Computed properties of BaSrCa4P4 (C2/m)

BaSrCa4P4 was modelled from BaCa2P2 (P-3m1; itself a constructed crystal) by replacing 50% of the Ba by Sr in an ordered pattern.

How was it computed?
Our DFT code relaxed the cell in HSE06, with our DFT code's soft PAW datasets, plane waves to 420 eV, Gaussian smearing of 0.02 eV. A copy was also relaxed with r2SCAN (our DFT code) and the machine-learned potential PET-OMat-S+D3(BJ).

Computing times, on virtual CPUs of a shared AMD EPYC server
Method | k-points | One run
HSE06 (our DFT code) | 6×6×6 | 64 s on 8 CPUs
r2SCAN (our DFT code) | 6×6×6 | 2.8 min on 1 CPU
rSCAN (Quantum ESPRESSO) | 6×6×6 | not given
mBEEF (VASP) | 6×6×6 | not given
PBE0 (our DFT code) | 3×3×3 | 76 s on 1 CPU
PET-OMat-S+D3(BJ) | n/a | under 1 s on 1 CPU
One run is the wall time to compute the 10-atom cell from scratch, at fixed geometry with those k-points, plus any analysis of its bands, orbitals and charges, which differs between methods. Semilocal runs correct the energies, forces and stresses of PBE0 (our DFT code) for a coarse k-mesh, and a single run's time leaves them out.

The formation energy's elemental references include orthorhombic P.

Where are the atoms?
The crystal is monoclinic (C2/m). Its primitive cell in extended XYZ format, in Å:
10
Lattice="2.3676 -4.1008 0 -7.0983 -4.0982 0 -4.7329 0.0013 -7.6751" pbc="T T T"
P -4.712 -5.454 -5.733
P -9.482 -5.475 -5.745
P -4.751 -2.743 -1.942
P 0.019 -2.723 -1.93
Ca -4.735 -5.468 -2.753
Ca -2.361 -1.363 -2.739
Ca -4.728 -2.73 -4.922
Ca -7.103 -6.835 -4.936
Sr 0 0 0
Ba -2.365 -4.099 0

What does the calculation predict?
Band gap (eV): HSE06 gives 2.25, r2SCAN gives 1.90
Formation energy (eV/atom): HSE06 gives −1.253, r2SCAN gives −1.350, PET-OMat-S+D3(BJ) gives −1.156
Volume per atom (Å³): HSE06 gives 29.79, r2SCAN gives 29.82, PET-OMat-S+D3(BJ) gives 28.85
Bulk modulus (GPa): PET-OMat-S+D3(BJ) gives 42

In HSE06 the gap is indirect. PBE0 typically makes a semiconductor's gap 0.5 eV too wide. The hybrid PBE0 in our DFT code disagrees on the band gap, giving 2.93 eV.

What is known of its stability?
At 0 K, HSE06 finds no imaginary vibration at the zone centre. Its HSE06 energy of mixing from BaCa2P2 and SrCa2P2 in the P-3m1 structure is +6 meV/atom.